Relaxed structures from a DFT study of Zn at the Σ11 (113)[1-10] symmetric tilt grain boundary in fcc Cu

They can include metastable forms and reference structures, such as a clean host or a free molecule. Learned potentials proposed many of the starting structures, and made any amorphous part.

A periodic cell (Cu175Zn), relaxed in r2SCAN with the first 24 atoms held:
176
Lattice="5.0567 -8.3857 0 5.0567 8.3857 0 0 0 24.0057" pbc="T T T"
Cu 5.689 -6.271 0
Cu 1.896 -2.078 0
Cu 4.424 -2.078 0
Cu 6.953 -2.078 0
Cu 3.16 2.115 0
Cu 5.689 2.115 0
Cu 8.217 2.115 0
Cu 4.424 6.308 0
Cu 3.16 -3.997 1.195
Cu 5.689 -3.997 1.195
Cu 1.896 0.196 1.195
Cu 4.425 0.196 1.195
Cu 6.953 0.196 1.195
Cu 9.481 0.196 1.195
Cu 3.16 4.389 1.195
Cu 5.689 4.389 1.195
Cu 3.16 -3.997 22.811
Cu 5.689 -3.997 22.811
Cu 1.896 0.196 22.811
Cu 4.425 0.196 22.811
Cu 6.953 0.196 22.811
Cu 9.481 0.196 22.811
Cu 3.16 4.389 22.811
Cu 5.689 4.389 22.811
Cu 4.428 -5.914 2.203
Cu 3.164 -1.722 2.202
Cu 5.692 -1.722 2.202
Cu 8.22 -1.722 2.202
Cu 1.899 2.471 2.202
Cu 4.427 2.471 2.202
Cu 6.956 2.471 2.202
Cu 5.692 6.664 2.202
Cu 4.431 -3.624 3.326
Cu 6.959 -3.624 3.326
Cu 0.638 0.569 3.326
Cu 3.166 0.568 3.326
Cu 5.694 0.569 3.325
Cu 8.223 0.569 3.326
Cu 4.43 4.761 3.325
Cu 6.959 4.762 3.325
Cu 5.698 -5.535 4.372
Cu 1.906 -1.343 4.371
Cu 4.434 -1.343 4.372
Cu 6.962 -1.343 4.372
Cu 3.17 2.85 4.371
Cu 5.698 2.851 4.371
Cu 8.226 2.85 4.372
Cu 4.434 7.042 4.371
Cu 3.174 -3.243 5.47
Cu 5.702 -3.243 5.472
Cu 1.909 0.949 5.469
Cu 4.438 0.949 5.469
Cu 6.965 0.95 5.469
Cu 9.493 0.95 5.469
Cu 3.172 5.142 5.47
Cu 5.701 5.142 5.469
Cu 4.441 -5.151 6.528
Cu 6.97 -5.151 6.528
Cu 0.648 -0.959 6.526
Cu 3.177 -0.958 6.527
Cu 5.705 -0.958 6.528
Cu 8.233 -0.958 6.527
Cu 4.441 3.235 6.526
Cu 6.969 3.235 6.526
Cu 5.708 -7.052 7.623
Cu 1.915 -2.859 7.625
Cu 4.444 -2.858 7.628
Cu 6.973 -2.858 7.628
Cu 3.181 1.333 7.622
Cu 5.708 1.334 7.625
Cu 8.234 1.333 7.623
Cu 4.444 5.526 7.625
Cu 3.181 -4.77 8.672
Cu 5.711 -4.769 8.672
Cu 1.918 -0.58 8.669
Cu 4.447 -0.577 8.674
Cu 6.974 -0.577 8.674
Cu 9.503 -0.579 8.67
Cu 3.185 3.615 8.671
Cu 5.711 3.614 8.671
Cu 4.444 -6.676 9.787
Cu 3.182 -2.479 9.796
Cu 5.714 -2.478 9.798
Cu 8.245 -2.479 9.797
Cu 1.927 1.709 9.785
Cu 4.451 1.711 9.795
Cu 6.976 1.712 9.796
Cu 5.714 5.898 9.794
Cu 4.443 -4.39 10.805
Cu 6.987 -4.39 10.804
Cu 0.657 -0.223 10.802
Cu 3.187 -0.209 10.807
Cu 5.714 -0.204 10.809
Cu 8.24 -0.208 10.808
Cu 4.453 3.984 10.807
Cu 6.976 3.985 10.807
Zn 5.719 -6.325 12.004
Cu 1.928 -2.132 12.003
Cu 4.456 -2.124 12.003
Cu 6.983 -2.124 12.003
Cu 3.206 2.067 12.003
Cu 5.719 2.064 12.004
Cu 8.234 2.068 12.004
Cu 4.454 6.254 12.004
Cu 4.444 -4.389 13.203
Cu 6.989 -4.39 13.202
Cu 0.665 -0.223 13.206
Cu 3.194 -0.208 13.199
Cu 5.72 -0.204 13.198
Cu 8.247 -0.209 13.199
Cu 4.455 3.985 13.2
Cu 6.978 3.985 13.2
Cu 4.448 -6.677 14.221
Cu 3.184 -2.479 14.211
Cu 5.717 -2.478 14.209
Cu 8.248 -2.479 14.211
Cu 1.932 1.709 14.221
Cu 4.455 1.711 14.212
Cu 6.98 1.711 14.212
Cu 5.716 5.898 14.213
Cu 3.183 -4.77 15.336
Cu 5.714 -4.768 15.335
Cu 1.922 -0.579 15.337
Cu 4.451 -0.577 15.333
Cu 6.978 -0.577 15.333
Cu 9.507 -0.579 15.337
Cu 3.187 3.616 15.335
Cu 5.713 3.614 15.336
Cu 5.71 -7.052 16.383
Cu 1.917 -2.859 16.382
Cu 4.445 -2.858 16.378
Cu 6.975 -2.857 16.379
Cu 3.184 1.333 16.384
Cu 5.71 1.334 16.381
Cu 8.237 1.333 16.384
Cu 4.446 5.527 16.381
Cu 4.442 -5.151 17.479
Cu 6.971 -5.151 17.479
Cu 0.649 -0.959 17.482
Cu 3.179 -0.958 17.48
Cu 5.707 -0.958 17.479
Cu 8.234 -0.958 17.48
Cu 4.443 3.235 17.48
Cu 6.97 3.235 17.481
Cu 3.175 -3.244 18.535
Cu 5.703 -3.243 18.534
Cu 1.91 0.95 18.536
Cu 4.439 0.95 18.537
Cu 6.966 0.95 18.537
Cu 9.495 0.95 18.536
Cu 3.174 5.143 18.535
Cu 5.703 5.143 18.537
Cu 5.699 -5.535 19.634
Cu 1.907 -1.343 19.636
Cu 4.435 -1.343 19.635
Cu 6.963 -1.343 19.635
Cu 3.171 2.85 19.635
Cu 5.699 2.85 19.636
Cu 8.227 2.85 19.635
Cu 4.434 7.042 19.635
Cu 4.431 -3.624 20.68
Cu 6.959 -3.624 20.68
Cu 0.638 0.568 20.68
Cu 3.166 0.569 20.68
Cu 5.695 0.569 20.681
Cu 8.223 0.568 20.68
Cu 4.43 4.762 20.68
Cu 6.959 4.761 20.68
Cu 4.427 -5.914 21.804
Cu 3.163 -1.721 21.804
Cu 5.691 -1.722 21.804
Cu 8.219 -1.721 21.804
Cu 1.899 2.471 21.803
Cu 4.427 2.472 21.804
Cu 6.956 2.472 21.804
Cu 5.691 6.664 21.804

A periodic cell (Cu175Zn), relaxed in r2SCAN with the first 24 atoms held:
176
Lattice="5.0567 -8.3857 0 5.0567 8.3857 0 0 0 24.0057" pbc="T T T"
Cu 5.689 -6.271 0
Cu 1.896 -2.078 0
Cu 4.424 -2.078 0
Cu 6.953 -2.078 0
Cu 3.16 2.115 0
Cu 5.689 2.115 0
Cu 8.217 2.115 0
Cu 4.424 6.308 0
Cu 3.16 -3.997 1.195
Cu 5.689 -3.997 1.195
Cu 1.896 0.196 1.195
Cu 4.425 0.196 1.195
Cu 6.953 0.196 1.195
Cu 9.481 0.196 1.195
Cu 3.16 4.389 1.195
Cu 5.689 4.389 1.195
Cu 3.16 -3.997 22.811
Cu 5.689 -3.997 22.811
Cu 1.896 0.196 22.811
Cu 4.425 0.196 22.811
Cu 6.953 0.196 22.811
Cu 9.481 0.196 22.811
Cu 3.16 4.389 22.811
Cu 5.689 4.389 22.811
Cu 4.427 -5.914 2.202
Cu 3.163 -1.721 2.202
Cu 5.691 -1.721 2.203
Cu 8.219 -1.722 2.203
Cu 1.899 2.471 2.203
Cu 4.427 2.471 2.202
Cu 6.955 2.471 2.202
Cu 5.691 6.665 2.202
Cu 4.429 -3.624 3.325
Cu 6.958 -3.624 3.326
Cu 0.636 0.569 3.326
Cu 3.165 0.569 3.325
Cu 5.694 0.569 3.326
Cu 8.221 0.569 3.326
Cu 4.429 4.762 3.326
Cu 6.958 4.762 3.325
Cu 5.697 -5.535 4.372
Cu 1.904 -1.342 4.371
Cu 4.433 -1.342 4.372
Cu 6.961 -1.342 4.373
Cu 3.168 2.85 4.371
Cu 5.697 2.851 4.37
Cu 8.224 2.851 4.37
Cu 4.432 7.043 4.372
Cu 3.171 -3.243 5.468
Cu 5.699 -3.242 5.47
Cu 1.907 0.95 5.468
Cu 4.436 0.95 5.47
Cu 6.964 0.95 5.471
Cu 9.492 0.95 5.47
Cu 3.171 5.143 5.471
Cu 5.699 5.143 5.469
Cu 4.437 -5.151 6.524
Cu 6.967 -5.15 6.527
Cu 0.646 -0.957 6.527
Cu 3.174 -0.957 6.526
Cu 5.702 -0.956 6.53
Cu 8.231 -0.956 6.53
Cu 4.44 3.234 6.524
Cu 6.967 3.235 6.526
Cu 5.706 -7.052 7.624
Cu 1.913 -2.859 7.623
Cu 4.439 -2.857 7.624
Cu 6.969 -2.856 7.625
Cu 3.176 1.333 7.623
Cu 5.705 1.336 7.627
Cu 8.234 1.336 7.628
Cu 4.442 5.528 7.625
Cu 3.177 -4.769 8.671
Cu 5.7 -4.772 8.667
Cu 1.915 -0.583 8.672
Cu 4.441 -0.574 8.673
Cu 6.972 -0.573 8.676
Cu 9.502 -0.575 8.674
Cu 3.186 3.613 8.667
Cu 5.71 3.616 8.671
Cu 4.446 -6.676 9.799
Cu 3.179 -2.482 9.796
Cu 5.702 -2.47 9.794
Cu 8.245 -2.472 9.795
Cu 1.917 1.696 9.793
Cu 4.447 1.71 9.798
Cu 6.975 1.714 9.799
Cu 5.712 5.903 9.796
Cu 4.424 -4.401 10.81
Zn 6.972 -4.399 10.821
Cu 0.654 -0.213 10.81
Cu 3.183 -0.213 10.81
Cu 5.711 -0.203 10.81
Cu 8.239 -0.203 10.81
Cu 4.464 3.984 10.809
Cu 6.973 3.985 10.809
Cu 5.711 -6.336 12.012
Cu 1.925 -2.132 12.005
Cu 4.453 -2.127 12.007
Cu 6.982 -2.111 12.012
Cu 3.194 2.051 12.012
Cu 5.72 2.064 12.007
Cu 8.243 2.063 12.008
Cu 4.454 6.259 12.006
Cu 4.456 -4.403 13.203
Cu 6.984 -4.406 13.222
Cu 0.664 -0.213 13.201
Cu 3.188 -0.213 13.201
Cu 5.716 -0.206 13.201
Cu 8.249 -0.205 13.201
Cu 4.455 3.983 13.202
Cu 6.983 3.983 13.199
Cu 4.452 -6.677 14.213
Cu 3.187 -2.486 14.21
Cu 5.715 -2.482 14.213
Cu 8.246 -2.482 14.212
Cu 1.923 1.703 14.217
Cu 4.451 1.709 14.212
Cu 6.98 1.709 14.211
Cu 5.717 5.9 14.21
Cu 3.183 -4.773 15.334
Cu 5.711 -4.775 15.34
Cu 1.921 -0.583 15.336
Cu 4.448 -0.58 15.334
Cu 6.977 -0.58 15.333
Cu 9.507 -0.58 15.334
Cu 3.188 3.611 15.34
Cu 5.714 3.612 15.334
Cu 5.71 -7.056 16.383
Cu 1.916 -2.863 16.381
Cu 4.444 -2.861 16.381
Cu 6.973 -2.863 16.38
Cu 3.181 1.33 16.383
Cu 5.709 1.331 16.38
Cu 8.238 1.332 16.38
Cu 4.446 5.525 16.38
Cu 4.44 -5.154 17.481
Cu 6.97 -5.154 17.481
Cu 0.649 -0.961 17.48
Cu 3.178 -0.962 17.48
Cu 5.706 -0.962 17.478
Cu 8.234 -0.961 17.477
Cu 4.443 3.232 17.481
Cu 6.97 3.232 17.48
Cu 3.174 -3.245 18.537
Cu 5.702 -3.246 18.535
Cu 1.91 0.947 18.537
Cu 4.439 0.947 18.536
Cu 6.966 0.947 18.535
Cu 9.494 0.947 18.536
Cu 3.174 5.141 18.535
Cu 5.703 5.141 18.536
Cu 5.698 -5.537 19.635
Cu 1.906 -1.344 19.636
Cu 4.435 -1.345 19.635
Cu 6.963 -1.344 19.634
Cu 3.171 2.848 19.635
Cu 5.699 2.849 19.636
Cu 8.227 2.848 19.635
Cu 4.434 7.041 19.634
Cu 4.43 -3.626 20.68
Cu 6.959 -3.625 20.68
Cu 0.638 0.567 20.681
Cu 3.167 0.567 20.681
Cu 5.695 0.567 20.68
Cu 8.223 0.567 20.68
Cu 4.43 4.761 20.68
Cu 6.959 4.761 20.68
Cu 4.427 -5.915 21.804
Cu 3.163 -1.722 21.804
Cu 5.691 -1.722 21.803
Cu 8.22 -1.722 21.803
Cu 1.899 2.471 21.803
Cu 4.427 2.471 21.804
Cu 6.955 2.471 21.804
Cu 5.691 6.664 21.804

A periodic cell (Cu175Zn), relaxed in r2SCAN with the first 24 atoms held:
176
Lattice="5.0567 -8.3857 0 5.0567 8.3857 0 0 0 24.0057" pbc="T T T"
Cu 5.689 -6.271 0
Cu 1.896 -2.078 0
Cu 4.424 -2.078 0
Cu 6.953 -2.078 0
Cu 3.16 2.115 0
Cu 5.689 2.115 0
Cu 8.217 2.115 0
Cu 4.424 6.308 0
Cu 3.16 -3.997 1.195
Cu 5.689 -3.997 1.195
Cu 1.896 0.196 1.195
Cu 4.425 0.196 1.195
Cu 6.953 0.196 1.195
Cu 9.481 0.196 1.195
Cu 3.16 4.389 1.195
Cu 5.689 4.389 1.195
Cu 3.16 -3.997 22.811
Cu 5.689 -3.997 22.811
Cu 1.896 0.196 22.811
Cu 4.425 0.196 22.811
Cu 6.953 0.196 22.811
Cu 9.481 0.196 22.811
Cu 3.16 4.389 22.811
Cu 5.689 4.389 22.811
Cu 4.427 -5.914 2.202
Cu 3.163 -1.721 2.202
Cu 5.691 -1.721 2.202
Cu 8.219 -1.721 2.202
Cu 1.899 2.472 2.203
Cu 4.427 2.471 2.201
Cu 6.955 2.472 2.202
Cu 5.691 6.664 2.201
Cu 4.43 -3.623 3.326
Cu 6.958 -3.623 3.327
Cu 0.636 0.57 3.325
Cu 3.165 0.569 3.325
Cu 5.694 0.569 3.325
Cu 8.221 0.57 3.325
Cu 4.429 4.763 3.326
Cu 6.957 4.762 3.325
Cu 5.696 -5.534 4.372
Cu 1.904 -1.342 4.369
Cu 4.433 -1.342 4.371
Cu 6.961 -1.341 4.372
Cu 3.169 2.852 4.372
Cu 5.697 2.852 4.37
Cu 8.224 2.852 4.371
Cu 4.432 7.044 4.371
Cu 3.17 -3.241 5.469
Cu 5.699 -3.241 5.472
Cu 4.437 0.95 5.466
Cu 1.906 0.95 5.468
Cu 6.963 0.951 5.469
Cu 9.49 0.951 5.467
Cu 3.171 5.145 5.473
Cu 5.699 5.144 5.469
Cu 4.436 -5.148 6.527
Cu 6.967 -5.148 6.527
Cu 0.647 -0.957 6.526
Cu 3.173 -0.957 6.525
Cu 5.703 -0.955 6.528
Cu 8.231 -0.955 6.529
Cu 4.44 3.237 6.526
Cu 6.967 3.236 6.526
Cu 5.698 -7.052 7.617
Cu 1.913 -2.863 7.625
Cu 4.438 -2.855 7.626
Cu 6.969 -2.852 7.629
Cu 3.183 1.333 7.616
Cu 5.707 1.336 7.625
Cu 8.231 1.336 7.626
Cu 4.444 5.531 7.627
Cu 3.177 -4.772 8.675
Cu 5.702 -4.76 8.67
Cu 1.915 -0.591 8.671
Cu 4.444 -0.579 8.675
Cu 6.972 -0.574 8.676
Cu 9.499 -0.579 8.675
Cu 3.185 3.626 8.67
Cu 5.708 3.614 8.674
Cu 4.432 -6.677 9.802
Cu 3.181 -2.488 9.8
Cu 5.709 -2.478 9.801
Cu 8.239 -2.478 9.801
Zn 1.918 1.711 9.81
Cu 4.459 1.71 9.801
Cu 6.974 1.71 9.8
Cu 5.711 5.898 9.8
Cu 4.444 -4.401 10.812
Cu 6.973 -4.383 10.819
Cu 0.643 -0.222 10.817
Cu 3.192 -0.223 10.817
Cu 5.713 -0.209 10.813
Cu 8.235 -0.209 10.813
Cu 4.446 3.985 10.812
Cu 6.974 3.981 10.811
Cu 5.709 -6.319 12.024
Cu 1.924 -2.132 12.006
Cu 4.456 -2.133 12.009
Cu 6.982 -2.122 12.01
Cu 3.196 2.067 12.022
Cu 5.719 2.063 12.008
Cu 8.243 2.063 12.009
Cu 4.45 6.253 12.008
Cu 4.454 -4.401 13.203
Cu 6.984 -4.4 13.207
Cu 0.661 -0.211 13.205
Cu 3.189 -0.211 13.204
Cu 5.717 -0.207 13.202
Cu 8.248 -0.207 13.202
Cu 4.457 3.984 13.202
Cu 6.983 3.983 13.201
Cu 4.45 -6.677 14.216
Cu 3.188 -2.485 14.211
Cu 5.716 -2.483 14.212
Cu 8.246 -2.483 14.212
Cu 1.924 1.708 14.215
Cu 4.454 1.708 14.215
Cu 6.98 1.709 14.212
Cu 5.717 5.901 14.212
Cu 3.185 -4.773 15.335
Cu 5.713 -4.773 15.335
Cu 1.921 -0.581 15.336
Cu 4.449 -0.581 15.335
Cu 6.977 -0.58 15.334
Cu 9.506 -0.58 15.336
Cu 3.187 3.612 15.335
Cu 5.714 3.613 15.334
Cu 5.71 -7.055 16.382
Cu 1.917 -2.862 16.38
Cu 4.445 -2.862 16.38
Cu 6.974 -2.862 16.38
Cu 3.182 1.331 16.382
Cu 5.71 1.331 16.382
Cu 8.237 1.331 16.382
Cu 4.446 5.525 16.381
Cu 4.442 -5.154 17.48
Cu 6.971 -5.154 17.479
Cu 0.649 -0.961 17.48
Cu 3.178 -0.961 17.48
Cu 5.707 -0.962 17.48
Cu 8.234 -0.961 17.479
Cu 4.443 3.233 17.48
Cu 6.971 3.232 17.48
Cu 3.174 -3.245 18.536
Cu 5.703 -3.246 18.535
Cu 1.911 0.947 18.536
Cu 4.439 0.948 18.536
Cu 6.967 0.948 18.536
Cu 9.495 0.947 18.536
Cu 3.174 5.14 18.535
Cu 5.703 5.14 18.536
Cu 5.699 -5.537 19.635
Cu 1.906 -1.344 19.635
Cu 4.434 -1.345 19.635
Cu 6.963 -1.344 19.635
Cu 3.171 2.848 19.635
Cu 5.699 2.849 19.636
Cu 8.228 2.849 19.635
Cu 4.434 7.041 19.635
Cu 4.431 -3.625 20.68
Cu 6.959 -3.626 20.68
Cu 0.638 0.567 20.68
Cu 3.166 0.568 20.68
Cu 5.695 0.567 20.68
Cu 8.223 0.568 20.681
Cu 4.431 4.761 20.68
Cu 6.959 4.76 20.68
Cu 4.427 -5.915 21.804
Cu 3.163 -1.722 21.804
Cu 5.691 -1.722 21.804
Cu 8.219 -1.722 21.804
Cu 1.899 2.471 21.803
Cu 4.428 2.471 21.804
Cu 6.956 2.471 21.804
Cu 5.691 6.664 21.804

A periodic cell (Cu175Zn), relaxed in r2SCAN with the first 24 atoms held:
176
Lattice="5.0567 -8.3857 0 5.0567 8.3857 0 0 0 24.0057" pbc="T T T"
Cu 5.689 -6.271 0
Cu 1.896 -2.078 0
Cu 4.424 -2.078 0
Cu 6.953 -2.078 0
Cu 3.16 2.115 0
Cu 5.689 2.115 0
Cu 8.217 2.115 0
Cu 4.424 6.308 0
Cu 3.16 -3.997 1.195
Cu 5.689 -3.997 1.195
Cu 1.896 0.196 1.195
Cu 4.425 0.196 1.195
Cu 6.953 0.196 1.195
Cu 9.481 0.196 1.195
Cu 3.16 4.389 1.195
Cu 5.689 4.389 1.195
Cu 3.16 -3.997 22.811
Cu 5.689 -3.997 22.811
Cu 1.896 0.196 22.811
Cu 4.425 0.196 22.811
Cu 6.953 0.196 22.811
Cu 9.481 0.196 22.811
Cu 3.16 4.389 22.811
Cu 5.689 4.389 22.811
Cu 4.427 -5.914 2.201
Cu 3.163 -1.721 2.201
Cu 5.692 -1.721 2.202
Cu 8.22 -1.721 2.204
Cu 1.899 2.472 2.202
Cu 4.428 2.472 2.201
Cu 6.957 2.472 2.2
Cu 5.691 6.665 2.203
Cu 4.43 -3.622 3.325
Cu 6.958 -3.622 3.326
Cu 0.636 0.57 3.326
Cu 3.165 0.569 3.324
Cu 5.694 0.57 3.325
Cu 8.222 0.57 3.326
Cu 4.43 4.763 3.326
Cu 6.958 4.763 3.324
Cu 5.695 -5.534 4.368
Cu 1.904 -1.341 4.371
Cu 4.433 -1.34 4.371
Cu 6.961 -1.34 4.374
Cu 3.169 2.851 4.368
Cu 5.699 2.851 4.367
Cu 8.225 2.852 4.37
Cu 4.433 7.046 4.374
Cu 3.171 -3.242 5.467
Cu 5.697 -3.24 5.469
Cu 1.908 0.951 5.468
Cu 4.435 0.95 5.468
Cu 6.964 0.953 5.471
Cu 9.492 0.954 5.472
Cu 3.171 5.146 5.471
Cu 5.702 5.145 5.469
Cu 6.96 -5.152 6.519
Cu 4.437 -5.148 6.528
Cu 0.649 -0.953 6.528
Cu 3.175 -0.961 6.527
Cu 5.7 -0.953 6.528
Cu 8.231 -0.951 6.531
Cu 4.446 3.234 6.518
Cu 6.969 3.237 6.527
Cu 5.704 -7.053 7.63
Cu 1.915 -2.859 7.626
Cu 4.439 -2.859 7.627
Cu 6.962 -2.847 7.624
Cu 3.177 1.319 7.624
Cu 5.706 1.333 7.629
Cu 8.233 1.337 7.631
Cu 4.449 5.539 7.623
Cu 3.179 -4.772 8.678
Cu 5.695 -4.772 8.678
Cu 1.914 -0.584 8.678
Cu 4.444 -0.584 8.678
Cu 6.972 -0.575 8.679
Cu 9.5 -0.575 8.679
Zn 3.179 3.613 8.68
Cu 5.72 3.614 8.677
Cu 4.444 -6.677 9.806
Cu 3.182 -2.488 9.801
Cu 5.708 -2.484 9.803
Cu 8.239 -2.471 9.811
Cu 1.911 1.697 9.811
Cu 4.454 1.696 9.81
Cu 6.976 1.709 9.805
Cu 5.712 5.902 9.802
Cu 4.44 -4.405 10.815
Cu 6.962 -4.4 10.825
Cu 0.65 -0.215 10.814
Cu 3.182 -0.216 10.812
Cu 5.714 -0.215 10.814
Cu 8.239 -0.204 10.817
Cu 4.456 3.985 10.825
Cu 6.976 3.981 10.815
Cu 5.715 -6.324 12.011
Cu 1.925 -2.132 12.008
Cu 4.454 -2.131 12.008
Cu 6.983 -2.129 12.012
Cu 3.189 2.062 12.01
Cu 5.719 2.061 12.01
Cu 8.245 2.064 12.012
Cu 4.452 6.257 12.011
Cu 4.456 -4.403 13.204
Cu 6.986 -4.403 13.209
Cu 0.663 -0.211 13.203
Cu 3.19 -0.211 13.201
Cu 5.718 -0.21 13.203
Cu 8.246 -0.209 13.204
Cu 4.454 3.982 13.208
Cu 6.983 3.983 13.204
Cu 4.452 -6.678 14.212
Cu 3.188 -2.485 14.211
Cu 5.716 -2.485 14.212
Cu 8.245 -2.484 14.214
Cu 1.924 1.707 14.213
Cu 4.452 1.707 14.212
Cu 6.979 1.708 14.213
Cu 5.717 5.9 14.212
Cu 3.185 -4.774 15.335
Cu 5.713 -4.775 15.336
Cu 1.921 -0.581 15.335
Cu 4.448 -0.582 15.334
Cu 6.977 -0.581 15.335
Cu 9.506 -0.581 15.335
Cu 3.186 3.611 15.338
Cu 5.714 3.611 15.336
Cu 5.709 -7.056 16.381
Cu 1.917 -2.862 16.381
Cu 4.445 -2.862 16.381
Cu 6.973 -2.863 16.381
Cu 3.181 1.33 16.382
Cu 5.708 1.33 16.381
Cu 8.237 1.33 16.38
Cu 4.446 5.523 16.381
Cu 4.441 -5.154 17.48
Cu 6.97 -5.155 17.481
Cu 0.649 -0.961 17.48
Cu 3.177 -0.961 17.48
Cu 5.705 -0.962 17.48
Cu 8.234 -0.961 17.48
Cu 4.442 3.231 17.481
Cu 6.97 3.231 17.48
Cu 3.174 -3.245 18.536
Cu 5.702 -3.246 18.536
Cu 1.909 0.947 18.536
Cu 4.438 0.947 18.537
Cu 6.966 0.947 18.536
Cu 9.494 0.947 18.536
Cu 3.174 5.14 18.536
Cu 5.702 5.14 18.536
Cu 5.698 -5.538 19.635
Cu 1.906 -1.344 19.635
Cu 4.434 -1.345 19.636
Cu 6.963 -1.345 19.635
Cu 3.17 2.848 19.636
Cu 5.698 2.848 19.636
Cu 8.226 2.848 19.635
Cu 4.434 7.041 19.635
Cu 4.43 -3.625 20.68
Cu 6.959 -3.626 20.68
Cu 0.637 0.567 20.68
Cu 3.166 0.567 20.681
Cu 5.694 0.567 20.68
Cu 8.222 0.567 20.68
Cu 4.431 4.76 20.68
Cu 6.959 4.76 20.68
Cu 4.426 -5.915 21.803
Cu 3.163 -1.722 21.803
Cu 5.691 -1.722 21.804
Cu 8.22 -1.722 21.803
Cu 1.898 2.471 21.804
Cu 4.427 2.471 21.804
Cu 6.955 2.471 21.804
Cu 5.691 6.664 21.804
